Relaxed surfaces of SrGe (Cmcm)

Miller indices refer to the conventional cell with roughly a = 4.8 Å, b = 11.3 Å, c = 4.2 Å. A slab's termination, or an adsorbate's site, needn't be the most stable one. Unless it was free, the lattice is the bulk crystal's, which may come from another functional.

A (010) slab (6 Ge and 6 Sr atoms), relaxed in r2SCAN+rVV10:
12
Lattice="4.1697 0 0 0 4.8086 0 0 0 29.8256" pbc="T T F"
Sr 3.127 0 7.716
Ge 1.042 2.404 8.436
Ge 3.127 2.404 10.036
Sr 1.042 0 10.801
Sr 3.127 2.404 13.362
Ge 1.042 0 14.112
Ge 3.127 0 15.714
Sr 1.042 2.404 16.464
Sr 3.127 0 19.025
Ge 1.042 2.404 19.789
Ge 3.127 2.404 21.389
Sr 1.042 0 22.11
